Relaxed structures: Lu2PbCl2

In Lu2PbCl2, every Cl atom was replaced by F, Br or I. Each began in the structure of Lu2PbCl2, and the atoms and the lattice relaxed within its symmetry.

Lu2PbCl2 (R-3m), relaxed in BEEF-vdW (VASP):
{"group": "R-3m", "cell": {"a": 4.221, "c": 29.001}, "sites": [["Cl", "6c", 0, 0, 0.2213], ["Lu", "6c", 0, 0, 0.394], ["Pb", "3a", 0, 0, 0]]}

Lu2PbCl2 (R-3m), relaxed in HSE06+D3(BJ) (our DFT code):
{"group": "R-3m", "cell": {"a": 4.131, "c": 26.962}, "sites": [["Cl", "6c", 0, 0, 0.2159], ["Lu", "6c", 0, 0, 0.3971], ["Pb", "3a", 0, 0, 0]]}

Lu2PbCl2 (R-3m), relaxed in optB88-vdW (CP2K):
{"group": "R-3m", "cell": {"a": 4.136, "c": 27.809}, "sites": [["Cl", "6c", 0, 0, 0.217], ["Lu", "6c", 0, 0, 0.397], ["Pb", "3a", 0, 0, 0]]}

Lu2PbF2 (R-3m), relaxed in rVV10 (our DFT code):
{"group": "R-3m", "cell": {"a": 3.52, "c": 28.567}, "sites": [["F", "6c", 0, 0, 0.2039], ["Lu", "6c", 0, 0, 0.4202], ["Pb", "3a", 0, 0, 0]]}

Lu2PbF2 (R-3m), relaxed in r2SCAN+rVV10 (our DFT code):
{"group": "R-3m", "cell": {"a": 3.468, "c": 27.908}, "sites": [["F", "6c", 0, 0, 0.2043], ["Lu", "6c", 0, 0, 0.4195], ["Pb", "3a", 0, 0, 0]]}

Lu2PbF2 (R-3m), relaxed in HSE06+D3(BJ) (our DFT code):
{"group": "R-3m", "cell": {"a": 3.486, "c": 27.688}, "sites": [["F", "6c", 0, 0, 0.2051], ["Lu", "6c", 0, 0, 0.4186], ["Pb", "3a", 0, 0, 0]]}

Lu2PbBr2 (R-3m), relaxed in rVV10 (our DFT code):
{"group": "R-3m", "cell": {"a": 4.257, "c": 29.145}, "sites": [["Br", "6c", 0, 0, 0.2169], ["Lu", "6c", 0, 0, 0.3929], ["Pb", "3a", 0, 0, 0]]}

Lu2PbBr2 (R-3m), relaxed in r2SCAN+rVV10 (our DFT code):
{"group": "R-3m", "cell": {"a": 4.202, "c": 29.175}, "sites": [["Br", "6c", 0, 0, 0.2189], ["Lu", "6c", 0, 0, 0.3913], ["Pb", "3a", 0, 0, 0]]}

Lu2PbBr2 (R-3m), relaxed in HSE06+D3(BJ) (our DFT code):
{"group": "R-3m", "cell": {"a": 4.191, "c": 28.53}, "sites": [["Br", "6c", 0, 0, 0.217], ["Lu", "6c", 0, 0, 0.3923], ["Pb", "3a", 0, 0, 0]]}

Lu2PbI2 (R-3m), relaxed in rVV10 (our DFT code):
{"group": "R-3m", "cell": {"a": 4.368, "c": 31.332}, "sites": [["I", "6c", 0, 0, 0.2191], ["Lu", "6c", 0, 0, 0.3867], ["Pb", "3a", 0, 0, 0]]}

Lu2PbI2 (R-3m), relaxed in BEEF-vdW (VASP):
{"group": "R-3m", "cell": {"a": 4.409, "c": 33.059}, "sites": [["I", "6c", 0, 0, 0.2249], ["Lu", "6c", 0, 0, 0.3835], ["Pb", "3a", 0, 0, 0]]}

Lu2PbI2 (R-3m), relaxed in r2SCAN+rVV10 (our DFT code):
{"group": "R-3m", "cell": {"a": 4.309, "c": 31.398}, "sites": [["I", "6c", 0, 0, 0.2209], ["Lu", "6c", 0, 0, 0.3855], ["Pb", "3a", 0, 0, 0]]}

Lu2PbI2 (R-3m), relaxed in HSE06+D3(BJ) (our DFT code):
{"group": "R-3m", "cell": {"a": 4.28, "c": 30.611}, "sites": [["I", "6c", 0, 0, 0.2185], ["Lu", "6c", 0, 0, 0.3868], ["Pb", "3a", 0, 0, 0]]}

Lu2PbI2 (R-3m), relaxed in optB88-vdW (CP2K):
{"group": "R-3m", "cell": {"a": 4.342, "c": 31.82}, "sites": [["I", "6c", 0, 0, 0.221], ["Lu", "6c", 0, 0, 0.3855], ["Pb", "3a", 0, 0, 0]]}

Lu2PbBr2 (R-3m), held on the lattice of Lu2PbCl2, relaxed in r2SCAN+D3(BJ) (our DFT code):
{"group": "R-3m", "cell": {"a": 4.135, "c": 27.594}, "sites": [["Br", "6c", 0, 0, 0.2142], ["Lu", "6c", 0, 0, 0.3944], ["Pb", "3a", 0, 0, 0]]}

Lu2PbBr2 (R-3m), held on the lattice of Lu2PbCl2, relaxed in rVV10 (our DFT code):
{"group": "R-3m", "cell": {"a": 4.168, "c": 27.566}, "sites": [["Br", "6c", 0, 0, 0.2123], ["Lu", "6c", 0, 0, 0.3962], ["Pb", "3a", 0, 0, 0]]}

Lu2PbBr2 (R-3m), held on the lattice of Lu2PbCl2, relaxed in r2SCAN+rVV10 (our DFT code):
{"group": "R-3m", "cell": {"a": 4.127, "c": 27.564}, "sites": [["Br", "6c", 0, 0, 0.2139], ["Lu", "6c", 0, 0, 0.3946], ["Pb", "3a", 0, 0, 0]]}

Lu2PbBr2 (R-3m), held on the lattice of Lu2PbCl2, relaxed in HSE06+D3(BJ) (our DFT code):
{"group": "R-3m", "cell": {"a": 4.131, "c": 26.962}, "sites": [["Br", "6c", 0, 0, 0.2128], ["Lu", "6c", 0, 0, 0.3952], ["Pb", "3a", 0, 0, 0]]}
